Relaxed surfaces of GaAsO4 (P21/c)

Miller indices refer to the conventional cell with roughly a = 5.3 Å, b = 4.4 Å, c = 5.3 Å, beta = 113.3°. A slab's termination, or an adsorbate's site, needn't be the most stable one. Unless it was free, the lattice is the bulk crystal's, which may come from another functional.

A (11-1) slab (8 As, 8 Ga and 32 O atoms), relaxed in r2SCAN+rVV10:
48
Lattice="5.7926 0 0 -2.8766 6.2479 0 0 0 25.8207" pbc="T T F"
O 1.505 2.998 6.873
O 4.173 3.256 6.988
O -0.169 1.137 7.996
Ga -0.028 3.147 7.969
As 2.792 3.141 8.003
O 0.082 5.169 8.018
O 2.773 5.071 8.081
O 2.947 1.224 8.199
Ga 1.39 0.026 8.353
As 4.309 0.019 8.39
O 1.504 3.118 9.309
O 4.283 3.224 9.429
O 1.486 6.205 10.135
O 1.331 0.097 10.231
As -1.455 3.171 11.21
Ga 1.437 3.171 11.225
O -0.087 1.894 11.263
O -0.099 4.334 11.286
As -0.001 0.044 11.448
O 2.975 2.019 11.38
O 2.959 4.438 11.408
Ga 2.864 0.054 11.459
O 4.42 0.004 12.553
O 1.346 0.129 12.649
O -1.386 3.103 13.171
O 1.333 3.228 13.267
O 2.778 1.213 14.44
As -0.039 3.189 14.373
Ga 2.889 3.179 14.362
O -0.082 5.043 14.412
O 2.976 5.147 14.535
As 1.415 0.062 14.611
Ga 4.316 0.062 14.595
O 0.048 1.339 14.558
O -1.371 3.135 15.59
O 1.39 3.275 15.685
O 1.47 0.009 16.391
O 4.249 0.114 16.511
As 1.444 3.214 17.43
Ga -1.43 3.206 17.467
O 2.807 2.008 17.621
O 0.103 4.409 17.74
As 2.961 0.091 17.817
O 0.129 2.095 17.825
O 2.794 4.311 17.803
Ga -0.012 0.086 17.852
O -1.296 6.224 18.832
O 4.248 0.234 18.947

A (10-1) slab (6 As, 6 Ga and 24 O atoms), relaxed in r2SCAN+rVV10:
36
Lattice="4.4332 0 0 0 5.7926 0 0 0 26.6486" pbc="T T F"
O 3.906 1.643 6.828
O 3.621 4.284 6.914
Ga 4.306 0.043 7.79
As 4.298 2.982 7.84
O 0.95 4.266 8.515
O 1.013 1.52 8.62
O 3.024 0.11 9.196
O 3.2 2.843 9.241
As 2.158 1.449 10.014
Ga 2.179 4.36 10.015
O 1.231 0.079 10.842
O 1.394 2.822 10.857
O 3.436 1.389 11.404
O 3.611 4.457 11.376
As 4.388 0.02 12.225
Ga 4.394 2.915 12.22
O 0.91 4.443 13.047
O 0.749 1.374 13.064
O 2.965 3.02 13.584
O 3.126 5.743 13.601
Ga 2.177 1.479 14.429
As 2.171 4.373 14.424
O 1.22 3.005 15.244
O 1.394 5.73 15.273
O 3.611 1.571 15.792
O 3.447 4.315 15.807
Ga 4.396 0.034 16.634
As 4.374 2.945 16.635
O 0.983 1.551 17.408
O 0.808 4.284 17.453
O 3.23 2.874 18.029
O 3.166 0.128 18.134
As 2.081 1.412 18.809
Ga 2.089 4.35 18.859
O 1.405 0.11 19.735
O 1.689 2.751 19.821

A (010) slab (6 As, 6 Ga and 24 O atoms), relaxed in r2SCAN+rVV10:
36
Lattice="5.259 0 0 -2.0907 4.8493 0 0 0 26.914" pbc="T T F"
O 0.381 3.222 6.922
O 4.008 1.079 6.952
As -0.834 2.461 7.883
Ga 0.662 4.827 7.916
O -1.145 4.091 8.563
O 2.648 1.768 8.765
O 0.081 1.739 9.226
O 1.569 4.042 9.41
As 1.626 2.374 10.108
Ga 3.179 4.801 10.14
O 1.566 0.77 10.892
O 3.072 3.057 11.038
O 0.438 3.056 11.423
O 4.208 0.772 11.584
Ga 0.55 4.801 12.34
As -1.017 2.376 12.35
O -1.013 3.984 13.113
O 2.772 1.695 13.269
O 0.142 1.695 13.645
O 1.617 3.984 13.801
As 1.613 2.376 14.564
Ga 3.18 4.801 14.574
O 1.579 0.772 15.33
O 3.068 3.056 15.491
O 0.443 3.057 15.876
O 4.195 0.77 16.022
As -1.003 2.374 16.806
Ga 0.549 4.801 16.774
O -1.061 4.042 17.504
O 2.71 1.739 17.688
O 0.018 1.768 18.149
O 1.485 4.091 18.351
As 1.796 2.461 19.031
Ga -1.968 4.827 18.998
O 1.379 1.079 19.962
O 3.011 3.222 19.992

A (11-1) slab (12 As, 12 Ga and 48 O atoms), relaxed in r2SCAN+rVV10 with the first 24 atoms held:
72
Lattice="5.7926 0 0 -2.8766 6.2479 0 0 0 32.0684" pbc="T T F"
O -1.389 3.102 13.218
O 1.336 3.235 13.319
O 2.774 1.218 14.418
O -0.089 5.058 14.394
As 1.419 0.065 14.472
Ga 4.315 0.065 14.472
As -0.02 3.189 14.472
Ga 2.877 3.189 14.472
O 2.979 5.16 14.526
O 0.05 1.32 14.55
O -1.375 3.143 15.626
O 1.349 3.276 15.727
O 1.488 0 16.342
O 4.212 0.133 16.443
O 2.787 1.956 17.518
O 2.774 4.364 17.542
Ga -0.04 0.087 17.596
As 2.857 0.087 17.596
Ga -1.478 3.211 17.596
As 1.419 3.211 17.596
O 0.063 2.057 17.65
O 0.05 4.466 17.674
O 1.501 0.04 18.75
O 4.226 0.173 18.851
O 1.513 2.992 6.918
O 4.18 3.259 7.033
O -0.164 1.137 7.981
Ga -0.021 3.148 8.017
O 0.089 5.171 8.004
As 2.799 3.141 8.05
O 2.776 5.073 8.083
O 2.952 1.222 8.213
Ga 1.395 0.025 8.325
As 4.315 0.02 8.369
O 1.509 3.128 9.354
O 4.287 3.219 9.476
O 1.493 6.207 10.118
O 1.33 0.093 10.205
O -0.08 1.886 11.281
As -1.452 3.169 11.28
Ga 1.439 3.174 11.294
O -0.095 4.338 11.313
As -0.009 0.042 11.403
Ga 2.865 0.055 11.411
O 2.972 2.014 11.404
O 2.959 4.447 11.423
O 4.416 0.002 12.516
O 1.348 0.131 12.611
O 1.489 3.144 19.457
O 4.214 3.273 19.552
O 2.794 5.077 20.645
O -0.135 1.261 20.665
Ga -0.028 3.221 20.658
As 2.846 3.234 20.665
Ga 1.398 0.101 20.774
As 4.289 0.107 20.789
O 2.917 1.39 20.788
O 0.056 5.185 20.756
O 1.508 3.183 21.863
O 4.26 3.316 21.95
O 4.342 0.057 22.592
O 1.328 0.147 22.714
As -1.478 3.255 23.699
Ga 1.442 3.251 23.743
O -0.114 2.053 23.855
As 0.038 0.134 24.018
O 2.977 4.451 23.986
Ga 2.858 0.128 24.051
O 3.001 2.138 24.087
O -0.128 4.352 24.064
O 4.45 0.017 25.035
O 1.324 0.284 25.15
